Relaxed structures from a DFT study of SiMe2(NMe2)2 adsorbed on Ru(0001), with a full layer of H in fcc hollows

They can include metastable forms and reference structures, such as a clean host or a free molecule. Learned potentials proposed many of the starting structures, and made any amorphous part.

A slab (C6H34N2Ru64Si), relaxed in r2SCAN+rVV10 with the first 32 atoms held:
107
Lattice="10.788 0 0 -5.394 9.3427 0 0 0 28" pbc="T T F"
Ru 0 1.557 5
Ru 2.697 1.557 5
Ru 5.394 1.557 5
Ru 8.091 1.557 5
Ru -1.349 3.893 5
Ru 1.349 3.893 5
Ru 4.045 3.893 5
Ru 6.743 3.893 5
Ru -2.697 6.229 5
Ru 0 6.229 5
Ru 2.697 6.229 5
Ru 5.394 6.229 5
Ru -4.045 8.564 5
Ru -1.349 8.564 5
Ru 1.349 8.564 5
Ru 4.045 8.564 5
Ru 1.349 0.779 7.126
Ru 4.045 0.779 7.126
Ru 6.743 0.779 7.126
Ru 9.44 0.779 7.126
Ru 0 3.114 7.126
Ru 2.697 3.114 7.126
Ru 5.394 3.114 7.126
Ru 8.091 3.114 7.126
Ru -1.349 5.45 7.126
Ru 1.349 5.45 7.126
Ru 4.045 5.45 7.126
Ru 6.743 5.45 7.126
Ru -2.697 7.786 7.126
Ru 0 7.786 7.126
Ru 2.697 7.786 7.126
Ru 5.394 7.786 7.126
Ru 0.007 1.553 9.236
Ru 2.7 1.552 9.238
Ru 5.399 1.555 9.23
Ru 8.095 1.555 9.228
Ru -1.344 3.889 9.229
Ru 1.355 3.89 9.232
Ru 4.052 3.889 9.226
Ru 6.747 3.891 9.23
Ru -2.693 6.226 9.23
Ru 0.005 6.226 9.231
Ru 2.703 6.225 9.232
Ru 5.4 6.229 9.237
Ru -4.042 8.562 9.238
Ru -1.344 8.562 9.23
Ru 1.354 8.563 9.229
Ru 4.053 8.562 9.236
Ru 4.055 0.771 11.336
Ru 6.749 0.775 11.335
Ru 9.449 0.774 11.341
Ru 0.007 3.112 11.333
Ru 2.705 3.113 11.335
Ru 5.402 3.11 11.334
Ru 8.098 3.111 11.335
Ru -1.342 5.444 11.335
Ru 1.357 5.445 11.337
Ru 4.051 5.444 11.335
Ru 6.753 5.446 11.336
Ru -2.69 7.782 11.336
Ru 0.008 7.784 11.335
Ru 2.703 7.781 11.334
Ru 1.352 0.773 11.353
Ru 5.401 7.786 11.352
H 8.104 0.002 12.367
H 10.759 0.016 12.377
H 4.06 2.329 12.361
H 6.751 2.331 12.373
H 9.444 2.324 12.367
H 1.366 2.351 12.351
H -2.685 4.664 12.378
H 0.009 4.674 12.371
H 2.704 4.667 12.378
H 5.408 4.662 12.362
H -4.016 6.994 12.367
H -1.33 6.997 12.364
H 1.351 6.999 12.371
H 4.041 6.988 12.351
H -2.669 9.322 12.367
H 0.014 9.336 12.378
H 2.666 2.465 14.38
H 0.422 2.823 14.377
H 4.532 5.839 14.369
H -2.426 7.607 14.42
H 3.136 7.657 14.365
H 3.382 0.876 14.625
H 6.268 5.977 14.621
N 1.278 0.956 14.808
H -0.739 1.585 14.822
N 5.182 7.779 14.821
H 3.661 9.247 14.896
C 2.601 1.55 14.977
C 0.256 1.968 15.042
C 5.3 6.332 14.974
C 3.801 8.179 15.061
C -2.735 7.785 15.454
Si -4.334 8.729 15.563
H -2.826 6.816 15.948
H 2.815 1.825 16.024
H 5.158 6.002 16.017
H -1.933 8.329 15.956
H 0.267 2.346 16.076
H 3.467 7.937 16.083
C -4.783 9.003 17.364
H 10.457 0.204 17.474
H 1.383 0.235 17.883
H 5.895 8.05 17.888

A slab (C6H34N2Ru64Si), relaxed in r2SCAN+rVV10 with the first 32 atoms held:
107
Lattice="10.788 0 0 -5.394 9.3427 0 0 0 28" pbc="T T F"
Ru 0 1.557 5
Ru 2.697 1.557 5
Ru 5.394 1.557 5
Ru 8.091 1.557 5
Ru -1.349 3.893 5
Ru 1.349 3.893 5
Ru 4.045 3.893 5
Ru 6.743 3.893 5
Ru -2.697 6.229 5
Ru 0 6.229 5
Ru 2.697 6.229 5
Ru 5.394 6.229 5
Ru -4.045 8.564 5
Ru -1.349 8.564 5
Ru 1.349 8.564 5
Ru 4.045 8.564 5
Ru 1.349 0.779 7.126
Ru 4.045 0.779 7.126
Ru 6.743 0.779 7.126
Ru 9.44 0.779 7.126
Ru 0 3.114 7.126
Ru 2.697 3.114 7.126
Ru 5.394 3.114 7.126
Ru 8.091 3.114 7.126
Ru -1.349 5.45 7.126
Ru 1.349 5.45 7.126
Ru 4.045 5.45 7.126
Ru 6.743 5.45 7.126
Ru -2.697 7.786 7.126
Ru 0 7.786 7.126
Ru 2.697 7.786 7.126
Ru 5.394 7.786 7.126
Ru 0.005 1.553 9.23
Ru 2.702 1.555 9.23
Ru 5.399 1.554 9.23
Ru 8.097 1.554 9.233
Ru -1.343 3.89 9.232
Ru 1.354 3.889 9.232
Ru 4.051 3.89 9.233
Ru 6.747 3.889 9.232
Ru -2.692 6.226 9.23
Ru 0.005 6.226 9.23
Ru 2.702 6.226 9.233
Ru 5.399 6.226 9.231
Ru -4.04 8.562 9.232
Ru -1.344 8.561 9.232
Ru 1.354 8.561 9.236
Ru 4.05 8.56 9.236
Ru 1.357 0.776 11.336
Ru 4.053 0.776 11.337
Ru 6.749 0.775 11.337
Ru 9.448 0.776 11.336
Ru 0.007 3.109 11.337
Ru 2.705 3.106 11.336
Ru 5.402 3.11 11.337
Ru 8.098 3.109 11.338
Ru -1.343 5.446 11.335
Ru 1.357 5.448 11.331
Ru 4.054 5.448 11.335
Ru 6.75 5.447 11.337
Ru -2.689 7.781 11.338
Ru 0.009 7.779 11.339
Ru 2.704 7.78 11.349
Ru 5.401 7.777 11.339
H -1.337 2.341 12.373
H 1.357 2.332 12.377
H 4.056 2.332 12.377
H 6.753 2.337 12.374
H -2.687 4.666 12.373
H -0.001 4.655 12.359
H 2.706 4.658 12.357
H 5.411 4.661 12.369
H -4.036 7.001 12.377
H -1.339 7.003 12.374
H 1.348 7.006 12.375
H 4.068 7.009 12.376
H -5.373 9.328 12.362
H -2.687 9.336 12.373
H 0.003 9.33 12.368
H 2.703 9.335 12.357
H 9.313 0.553 14.238
H 1.459 5.223 14.341
H 6.922 0.522 14.37
H 3.725 5.285 14.388
H -0.057 6.089 14.61
H 4.868 8.603 14.974
C 0.717 5.475 15.1
H 5.039 6.236 15.054
N 2.782 8.347 15.095
H 0.688 8.487 15.093
C 3.958 9.198 15.084
C 1.563 9.132 15.185
C 4.104 5.73 15.31
H 0.238 4.541 15.421
H 9.443 0.463 16
H 4.341 4.918 16
H 6.88 0.353 16.131
Si 2.878 6.897 16.085
N 1.332 6.156 16.218
H -0.423 7.149 16.881
C 0.373 6.485 17.251
H -0.112 5.575 17.627
C 3.46 7.369 17.8
H 4.507 7.682 17.759
H 0.859 6.977 18.093
H 2.892 8.2 18.225
H 3.396 6.526 18.492

A slab (C6H34N2Ru64Si), relaxed in r2SCAN+rVV10 with the first 32 atoms held:
107
Lattice="10.788 0 0 -5.394 9.3427 0 0 0 28" pbc="T T F"
Ru 0 1.557 5
Ru 2.697 1.557 5
Ru 5.394 1.557 5
Ru 8.091 1.557 5
Ru -1.349 3.893 5
Ru 1.349 3.893 5
Ru 4.045 3.893 5
Ru 6.743 3.893 5
Ru -2.697 6.229 5
Ru 0 6.229 5
Ru 2.697 6.229 5
Ru 5.394 6.229 5
Ru -4.045 8.564 5
Ru -1.349 8.564 5
Ru 1.349 8.564 5
Ru 4.045 8.564 5
Ru 1.349 0.779 7.126
Ru 4.045 0.779 7.126
Ru 6.743 0.779 7.126
Ru 9.44 0.779 7.126
Ru 0 3.114 7.126
Ru 2.697 3.114 7.126
Ru 5.394 3.114 7.126
Ru 8.091 3.114 7.126
Ru -1.349 5.45 7.126
Ru 1.349 5.45 7.126
Ru 4.045 5.45 7.126
Ru 6.743 5.45 7.126
Ru -2.697 7.786 7.126
Ru 0 7.786 7.126
Ru 2.697 7.786 7.126
Ru 5.394 7.786 7.126
Ru 0.006 1.555 9.232
Ru 2.701 1.555 9.234
Ru 5.399 1.555 9.232
Ru 8.096 1.555 9.232
Ru -1.344 3.891 9.233
Ru 1.354 3.89 9.235
Ru 4.05 3.89 9.235
Ru 6.747 3.891 9.231
Ru -2.692 6.226 9.23
Ru 0.004 6.226 9.232
Ru 2.702 6.226 9.232
Ru 5.399 6.226 9.232
Ru -4.041 8.562 9.233
Ru -1.344 8.562 9.23
Ru 1.353 8.562 9.232
Ru 4.051 8.561 9.231
Ru 1.354 0.777 11.338
Ru 4.055 0.776 11.332
Ru 6.75 0.776 11.338
Ru 9.448 0.775 11.337
Ru 0.009 3.108 11.338
Ru 2.701 3.112 11.346
Ru 5.402 3.109 11.335
Ru 8.098 3.111 11.338
Ru -1.343 5.448 11.337
Ru 1.358 5.446 11.335
Ru 4.053 5.447 11.338
Ru 6.751 5.447 11.336
Ru -2.689 7.779 11.336
Ru 0.006 7.783 11.338
Ru 2.705 7.782 11.337
Ru 5.401 7.782 11.339
H 1.361 2.323 12.375
H 4.056 2.33 12.361
H 6.758 2.327 12.374
H 9.442 2.327 12.372
H -2.687 4.665 12.376
H 0.001 4.667 12.361
H 2.721 4.666 12.366
H 5.402 4.673 12.365
H -4.035 7.003 12.375
H -1.336 7.003 12.379
H 1.357 7.018 12.367
H 4.052 7 12.377
H -5.383 9.338 12.377
H -2.694 9.334 12.354
H 0.016 9.333 12.371
H 2.707 9.338 12.372
H 1.344 5.363 14.225
H 4.093 0.97 14.376
H 5.228 2.954 14.424
H 0.201 3.263 14.396
H 2.592 0.1 14.715
H 2.928 5.579 14.972
H 5.067 4.574 15.08
C 1.961 5.085 15.089
C 3.537 0.454 15.161
H 0.963 1.893 15.213
C 0.834 2.976 15.245
N 2.119 3.644 15.155
C 5.044 3.513 15.344
H -1.281 8.908 15.451
H 5.877 3.321 16.025
H 1.466 5.497 15.985
Si 3.433 3.033 16.145
H 0.279 3.235 16.163
N 3.316 1.324 16.295
H 1.603 0.315 17.041
C 2.598 0.659 17.361
H -2.242 9.119 17.703
H 3.556 4.861 17.79
C 3.33 3.793 17.852
H 2.467 1.323 18.215
H 2.335 3.701 18.294
H 4.05 3.345 18.54

A slab (C6H34N2Ru64Si), relaxed in r2SCAN+rVV10 with the first 32 atoms held:
107
Lattice="10.788 0 0 -5.394 9.3427 0 0 0 28" pbc="T T F"
Ru 0 1.557 5
Ru 2.697 1.557 5
Ru 5.394 1.557 5
Ru 8.091 1.557 5
Ru -1.349 3.893 5
Ru 1.349 3.893 5
Ru 4.045 3.893 5
Ru 6.743 3.893 5
Ru -2.697 6.229 5
Ru 0 6.229 5
Ru 2.697 6.229 5
Ru 5.394 6.229 5
Ru -4.045 8.564 5
Ru -1.349 8.564 5
Ru 1.349 8.564 5
Ru 4.045 8.564 5
Ru 1.349 0.779 7.126
Ru 4.045 0.779 7.126
Ru 6.743 0.779 7.126
Ru 9.44 0.779 7.126
Ru 0 3.114 7.126
Ru 2.697 3.114 7.126
Ru 5.394 3.114 7.126
Ru 8.091 3.114 7.126
Ru -1.349 5.45 7.126
Ru 1.349 5.45 7.126
Ru 4.045 5.45 7.126
Ru 6.743 5.45 7.126
Ru -2.697 7.786 7.126
Ru 0 7.786 7.126
Ru 2.697 7.786 7.126
Ru 5.394 7.786 7.126
Ru 0.006 1.553 9.236
Ru 2.701 1.554 9.238
Ru 5.399 1.555 9.231
Ru 8.096 1.555 9.232
Ru -1.344 3.889 9.229
Ru 1.354 3.89 9.233
Ru 4.051 3.889 9.23
Ru 6.747 3.891 9.231
Ru -2.692 6.226 9.232
Ru 0.005 6.225 9.232
Ru 2.703 6.226 9.232
Ru 5.399 6.226 9.232
Ru -4.041 8.562 9.234
Ru -1.344 8.562 9.232
Ru 1.354 8.562 9.23
Ru 4.051 8.562 9.23
Ru 4.053 0.771 11.339
Ru 6.75 0.774 11.337
Ru 9.447 0.771 11.338
Ru 0.007 3.111 11.335
Ru 2.706 3.113 11.336
Ru 5.402 3.111 11.336
Ru 8.098 3.112 11.336
Ru -1.341 5.444 11.336
Ru 1.356 5.445 11.337
Ru 4.053 5.445 11.337
Ru 6.75 5.443 11.336
Ru -2.689 7.783 11.333
Ru 0.008 7.783 11.335
Ru 2.703 7.782 11.336
Ru 5.401 7.783 11.336
Ru 1.357 0.773 11.352
H 2.726 0 12.373
H 1.36 2.338 12.354
H 4.059 2.323 12.366
H 6.753 2.33 12.373
H 9.44 2.324 12.362
H -2.686 4.668 12.378
H 0.009 4.674 12.373
H 2.707 4.673 12.375
H 5.404 4.665 12.376
H -1.325 6.993 12.362
H 1.358 7.002 12.373
H 4.052 6.996 12.367
H 6.74 6.999 12.363
H 0.008 9.335 12.377
H 2.708 9.337 12.376
H 5.389 9.336 12.373
H -2.779 7.547 14.23
H 0.145 2.757 14.285
H 2.518 2.833 14.342
H 4.999 8.084 14.426
H -0.732 1.321 14.816
N 1.365 1.181 14.946
H 3.449 1.485 15
C 0.134 1.95 15.028
H -1.598 8.555 15.047
C 2.521 2.049 15.109
C -2.52 7.989 15.194
C 5.221 8.103 15.496
H 5.309 7.068 15.834
Si -3.962 8.992 15.807
H -2.307 7.168 15.883
H -0.002 2.423 16.014
H 4.359 8.542 16.002
H 2.53 2.55 16.091
H -1.68 8.859 17.515
N -3.748 9.218 17.513
H 10.425 0.393 17.84
C -2.446 9.318 18.138
C 0.61 0.479 18.325
H 3.242 1.021 18.322
H 0.8 1.547 18.514
H -2.443 8.805 19.108
H -4.852 9.326 19.301

A slab (C6H34N2Ru64Si), relaxed in rev-vdW-DF2 with the first 32 atoms held:
107
Lattice="10.8452 0 0 -5.4226 9.3922 0 0 0 28.1484" pbc="T T F"
Ru 0 1.565 5.027
Ru 2.711 1.565 5.027
Ru 5.423 1.565 5.027
Ru 8.134 1.565 5.027
Ru -1.356 3.914 5.027
Ru 1.356 3.914 5.027
Ru 4.066 3.914 5.027
Ru 6.779 3.914 5.027
Ru -2.711 6.262 5.027
Ru 0 6.262 5.027
Ru 2.711 6.262 5.027
Ru 5.423 6.262 5.027
Ru -4.066 8.609 5.027
Ru -1.356 8.609 5.027
Ru 1.356 8.609 5.027
Ru 4.066 8.609 5.027
Ru 1.356 0.783 7.164
Ru 4.066 0.783 7.164
Ru 6.779 0.783 7.164
Ru 9.49 0.783 7.164
Ru 0 3.131 7.164
Ru 2.711 3.131 7.164
Ru 5.423 3.131 7.164
Ru 8.134 3.131 7.164
Ru -1.356 5.479 7.164
Ru 1.356 5.479 7.164
Ru 4.066 5.479 7.164
Ru 6.779 5.479 7.164
Ru -2.711 7.827 7.164
Ru 0 7.827 7.164
Ru 2.711 7.827 7.164
Ru 5.423 7.827 7.164
Ru 0.007 1.561 9.284
Ru 2.714 1.561 9.285
Ru 5.428 1.563 9.279
Ru 8.138 1.563 9.278
Ru -1.351 3.91 9.278
Ru 1.362 3.91 9.28
Ru 4.073 3.91 9.276
Ru 6.783 3.911 9.279
Ru -2.707 6.259 9.279
Ru 0.005 6.259 9.28
Ru 2.717 6.258 9.28
Ru 5.428 6.262 9.285
Ru -4.063 8.607 9.285
Ru -1.351 8.607 9.279
Ru 1.361 8.608 9.278
Ru 4.074 8.607 9.283
Ru 1.359 0.777 11.411
Ru 4.075 0.776 11.395
Ru 6.784 0.779 11.395
Ru 9.499 0.778 11.399
Ru 0.007 3.128 11.392
Ru 2.719 3.13 11.394
Ru 5.43 3.127 11.393
Ru 8.14 3.128 11.395
Ru -1.35 5.474 11.394
Ru 1.363 5.475 11.396
Ru 4.072 5.473 11.393
Ru 6.788 5.475 11.395
Ru -2.704 7.823 11.394
Ru 0.008 7.825 11.394
Ru 2.717 7.823 11.393
Ru 5.429 7.827 11.409
H 8.146 0.001 12.436
H 10.825 0.011 12.449
H -1.349 2.337 12.436
H 4.079 2.342 12.431
H 6.787 2.343 12.442
H 1.37 2.358 12.422
H -2.7 4.69 12.445
H 0.008 4.697 12.44
H 2.718 4.691 12.445
H 5.435 4.689 12.431
H -4.044 7.033 12.436
H -1.34 7.035 12.435
H 1.36 7.037 12.44
H 4.065 7.031 12.423
H -2.688 9.376 12.437
H 0.012 9.386 12.445
H 2.699 2.436 14.465
H 0.453 2.817 14.483
H 4.524 5.886 14.455
H -2.469 7.602 14.496
H 3.143 7.729 14.482
H 6.27 5.998 14.741
H 3.411 0.841 14.766
N 1.297 0.941 14.942
H -0.729 1.577 14.921
N 5.195 7.817 14.962
H 3.691 9.317 15.043
C 2.626 1.534 15.096
C 5.294 6.363 15.087
C 0.272 1.96 15.155
C 3.815 8.238 15.196
C -2.755 7.781 15.545
Si -4.346 8.75 15.697
H -2.85 6.804 16.042
H -1.928 8.314 16.036
H 2.841 1.846 16.141
H 5.129 6.009 16.128
H 0.268 2.349 16.195
H 3.465 7.987 16.22
C -4.752 9.014 17.519
H 10.579 0.181 17.66
H 1.471 0.184 18.024
H 5.984 8.05 18.041

A slab (C6H34N2Ru64Si), relaxed in vdW-DF2 with the first 32 atoms held:
107
Lattice="11.1785 0 0 -5.5893 9.6809 0 0 0 29.0136" pbc="T T F"
Ru 0 1.613 5.181
Ru 2.795 1.613 5.181
Ru 5.589 1.613 5.181
Ru 8.384 1.613 5.181
Ru -1.398 4.034 5.181
Ru 1.398 4.034 5.181
Ru 4.191 4.034 5.181
Ru 6.987 4.034 5.181
Ru -2.795 6.455 5.181
Ru 0 6.455 5.181
Ru 2.795 6.455 5.181
Ru 5.589 6.455 5.181
Ru -4.191 8.874 5.181
Ru -1.398 8.874 5.181
Ru 1.398 8.874 5.181
Ru 4.191 8.874 5.181
Ru 1.398 0.807 7.384
Ru 4.191 0.807 7.384
Ru 6.987 0.807 7.384
Ru 9.782 0.807 7.384
Ru 0 3.227 7.384
Ru 2.795 3.227 7.384
Ru 5.589 3.227 7.384
Ru 8.384 3.227 7.384
Ru -1.398 5.647 7.384
Ru 1.398 5.647 7.384
Ru 4.191 5.647 7.384
Ru 6.987 5.647 7.384
Ru -2.795 8.068 7.384
Ru 0 8.068 7.384
Ru 2.795 8.068 7.384
Ru 5.589 8.068 7.384
Ru 0.007 1.609 9.569
Ru 2.799 1.609 9.57
Ru 5.595 1.611 9.565
Ru 8.389 1.611 9.565
Ru -1.393 4.031 9.563
Ru 1.403 4.031 9.566
Ru 4.198 4.03 9.564
Ru 6.991 4.031 9.564
Ru -2.789 6.451 9.565
Ru 0.006 6.451 9.566
Ru 2.8 6.451 9.566
Ru 5.595 6.452 9.566
Ru -4.186 8.872 9.566
Ru -1.392 8.872 9.565
Ru 1.403 8.872 9.565
Ru 4.197 8.872 9.565
Ru 4.199 0.801 11.749
Ru 6.993 0.803 11.748
Ru 9.789 0.798 11.746
Ru 0.006 3.226 11.741
Ru 2.802 3.225 11.747
Ru 5.595 3.225 11.747
Ru 8.389 3.225 11.746
Ru -1.391 5.643 11.747
Ru 1.405 5.643 11.748
Ru 4.197 5.643 11.745
Ru 6.995 5.642 11.743
Ru -2.788 8.066 11.743
Ru 0.006 8.065 11.746
Ru 2.801 8.066 11.748
Ru 5.594 8.07 11.745
Ru 1.403 0.8 11.758
H 1.405 2.426 12.752
H 4.196 2.412 12.771
H 6.994 2.418 12.771
H 9.781 2.414 12.754
H -2.787 4.838 12.774
H 0.005 4.841 12.771
H 2.801 4.839 12.774
H 5.597 4.836 12.766
H -4.184 7.26 12.757
H -1.39 7.254 12.766
H 1.405 7.257 12.771
H 4.195 7.259 12.762
H -2.775 9.675 12.77
H 0.005 9.678 12.774
H 2.802 9.677 12.775
H 5.582 9.675 12.774
H 0.046 2.647 14.89
H -2.597 8.073 14.947
H 2.372 2.736 15.038
H 4.896 6.401 14.966
H 10.329 1.157 15.187
H 6.641 6.539 15.166
N 1.23 1.039 15.582
C -0.042 1.787 15.562
H 3.318 1.411 15.716
C 5.686 6.723 15.654
H 3.412 8.213 15.716
C 2.374 1.951 15.801
N 5.517 8.15 15.981
C -2.686 8.288 16.014
H -1.828 8.902 16.299
Si -4.303 9.159 16.438
C 4.159 8.409 16.496
H -0.325 2.175 16.556
H 5.622 6.085 16.551
H -2.601 7.343 16.559
H 2.342 2.445 16.787
H 4.045 9.444 16.816
H 3.921 7.763 17.356
C -4.356 9.502 18.308
H 0.319 0.345 18.604
H 2.08 0.439 18.625
H -4.315 8.567 18.876

A slab (C6H34N2Ru64Si), relaxed in rev-vdW-DF2 with the first 32 atoms held:
107
Lattice="10.8452 0 0 -5.4226 9.3922 0 0 0 28.1484" pbc="T T F"
Ru 0 1.565 5.027
Ru 2.711 1.565 5.027
Ru 5.423 1.565 5.027
Ru 8.134 1.565 5.027
Ru -1.356 3.914 5.027
Ru 1.356 3.914 5.027
Ru 4.066 3.914 5.027
Ru 6.779 3.914 5.027
Ru -2.711 6.262 5.027
Ru 0 6.262 5.027
Ru 2.711 6.262 5.027
Ru 5.423 6.262 5.027
Ru -4.066 8.609 5.027
Ru -1.356 8.609 5.027
Ru 1.356 8.609 5.027
Ru 4.066 8.609 5.027
Ru 1.356 0.783 7.164
Ru 4.066 0.783 7.164
Ru 6.779 0.783 7.164
Ru 9.49 0.783 7.164
Ru 0 3.131 7.164
Ru 2.711 3.131 7.164
Ru 5.423 3.131 7.164
Ru 8.134 3.131 7.164
Ru -1.356 5.479 7.164
Ru 1.356 5.479 7.164
Ru 4.066 5.479 7.164
Ru 6.779 5.479 7.164
Ru -2.711 7.827 7.164
Ru 0 7.827 7.164
Ru 2.711 7.827 7.164
Ru 5.423 7.827 7.164
Ru 0.005 1.562 9.276
Ru 2.716 1.563 9.274
Ru 5.429 1.562 9.28
Ru 8.137 1.562 9.28
Ru -1.35 3.911 9.283
Ru 1.36 3.912 9.276
Ru 4.074 3.91 9.283
Ru 6.782 3.91 9.284
Ru -2.705 6.259 9.285
Ru 0.004 6.261 9.279
Ru 2.717 6.259 9.283
Ru 5.426 6.261 9.282
Ru -4.06 8.607 9.282
Ru -1.35 8.605 9.281
Ru 1.36 8.607 9.285
Ru 4.072 8.606 9.282
Ru 1.36 0.809 11.377
Ru 4.064 0.787 11.392
Ru 6.785 0.779 11.401
Ru 9.51 0.787 11.393
Ru 0.035 3.113 11.383
Ru 2.694 3.111 11.369
Ru 5.435 3.13 11.4
Ru 8.137 3.128 11.391
Ru -1.35 5.476 11.393
Ru 1.361 5.46 11.398
Ru 4.08 5.478 11.397
Ru 6.782 5.477 11.397
Ru -2.704 7.814 11.399
Ru 0.007 7.822 11.402
Ru 2.72 7.822 11.402
Ru 5.431 7.818 11.399
H 0.03 0.015 12.436
H 2.705 0.004 12.409
H 4.059 2.341 12.43
H -1.317 2.351 12.427
H -2.707 4.689 12.429
H 0.031 4.66 12.445
H 2.71 4.684 12.417
H 1.366 7.033 12.443
H 0.002 9.39 12.443
H 2.724 9.387 12.438
H 6.791 2.34 12.453
H 5.425 4.684 12.454
H -4.054 7.046 12.455
H -1.344 7.042 12.453
H 4.075 7.042 12.453
H 1.353 2.184 13.866
H 9.488 1.053 14.34
H 3.346 1.021 14.362
H 3.347 3.394 14.428
H -1.458 4.905 14.476
H 8.752 3.255 14.567
H 1.852 4.306 14.766
H 1.933 0.08 14.897
N 1.654 2.194 14.886
C 2.518 0.989 15.084
C 2.456 3.443 15.068
C -1.744 4.099 15.174
H 4.957 9.269 15.31
C 9.857 0.844 15.355
H 8.255 4.46 15.79
H 8.986 0.728 16.02
Si 0.112 2.181 16.011
N -0.624 3.717 16.032
H 2.908 0.995 16.109
H 2.754 3.527 16.122
H 0.244 5.652 16.162
C -0.125 4.838 16.815
H -0.932 5.256 17.444
H 0.695 4.532 17.478
C 0.835 1.782 17.694
H 1.135 0.726 17.75
H 1.704 2.393 17.975
H 0.055 1.946 18.452

A slab (C6H34N2Ru64Si), relaxed in vdW-DF2 with the first 32 atoms held:
107
Lattice="11.1785 0 0 -5.5893 9.6809 0 0 0 29.0136" pbc="T T F"
Ru 0 1.613 5.181
Ru 2.795 1.613 5.181
Ru 5.589 1.613 5.181
Ru 8.384 1.613 5.181
Ru -1.398 4.034 5.181
Ru 1.398 4.034 5.181
Ru 4.191 4.034 5.181
Ru 6.987 4.034 5.181
Ru -2.795 6.455 5.181
Ru 0 6.455 5.181
Ru 2.795 6.455 5.181
Ru 5.589 6.455 5.181
Ru -4.191 8.874 5.181
Ru -1.398 8.874 5.181
Ru 1.398 8.874 5.181
Ru 4.191 8.874 5.181
Ru 1.398 0.807 7.384
Ru 4.191 0.807 7.384
Ru 6.987 0.807 7.384
Ru 9.782 0.807 7.384
Ru 0 3.227 7.384
Ru 2.795 3.227 7.384
Ru 5.589 3.227 7.384
Ru 8.384 3.227 7.384
Ru -1.398 5.647 7.384
Ru 1.398 5.647 7.384
Ru 4.191 5.647 7.384
Ru 6.987 5.647 7.384
Ru -2.795 8.068 7.384
Ru 0 8.068 7.384
Ru 2.795 8.068 7.384
Ru 5.589 8.068 7.384
Ru 0.005 1.61 9.559
Ru 2.8 1.61 9.557
Ru 5.598 1.61 9.565
Ru 8.387 1.61 9.565
Ru -1.391 4.031 9.57
Ru 1.402 4.032 9.559
Ru 4.2 4.03 9.568
Ru 6.991 4.029 9.57
Ru -2.788 6.452 9.571
Ru 0.005 6.453 9.564
Ru 2.801 6.452 9.568
Ru 5.592 6.453 9.568
Ru -4.185 8.87 9.569
Ru -1.39 8.869 9.566
Ru 1.403 8.871 9.573
Ru 4.198 8.869 9.568
Ru 1.401 0.844 11.723
Ru 4.186 0.812 11.741
Ru 9.804 0.813 11.745
Ru 0.044 3.203 11.728
Ru 2.766 3.202 11.714
Ru 8.383 3.225 11.742
Ru -1.395 5.649 11.742
Ru 4.206 5.649 11.749
Ru 6.99 5.645 11.75
Ru 6.993 0.805 11.754
Ru 5.606 3.225 11.752
Ru 1.402 5.625 11.751
Ru -2.785 8.052 11.752
Ru 0.006 8.063 11.755
Ru 2.805 8.062 11.755
Ru 5.596 8.056 11.752
H 2.782 0.008 12.742
H 0.027 0.019 12.766
H 5.588 -0.001 12.773
H -1.36 2.423 12.757
H 4.177 2.418 12.756
H 6.996 2.412 12.792
H -2.79 4.833 12.765
H 0.028 4.804 12.769
H 2.789 4.822 12.751
H 5.587 4.827 12.786
H 1.405 7.249 12.774
H -4.18 7.266 12.787
H -1.385 7.261 12.791
H 4.196 7.259 12.79
H 2.808 9.68 12.77
H 1.606 2.319 14.367
H 3.548 1.043 14.838
H 10.116 1.127 14.843
H 3.674 3.426 14.885
H -1.37 5.01 14.855
H 9.225 3.362 15.061
H 2.251 4.421 15.231
H 2.094 0.179 15.359
N 1.913 2.315 15.368
C 2.806 3.535 15.53
C 2.727 1.043 15.553
C -1.599 4.24 15.597
C 10.409 1.003 15.887
H 10.908 0.034 15.971
H -2.407 4.608 16.242
H 0.456 5.875 16.339
N -0.403 3.926 16.416
H 9.499 0.965 16.492
Si 0.33 2.384 16.496
H 3.112 1.02 16.571
H 3.117 3.604 16.572
C 0.135 5.13 17.078
H 0.987 4.887 17.714
H -0.637 5.591 17.707
C 1.052 2.064 18.211
H 1.435 1.045 18.297
H 1.858 2.747 18.487
H 0.255 2.181 18.95
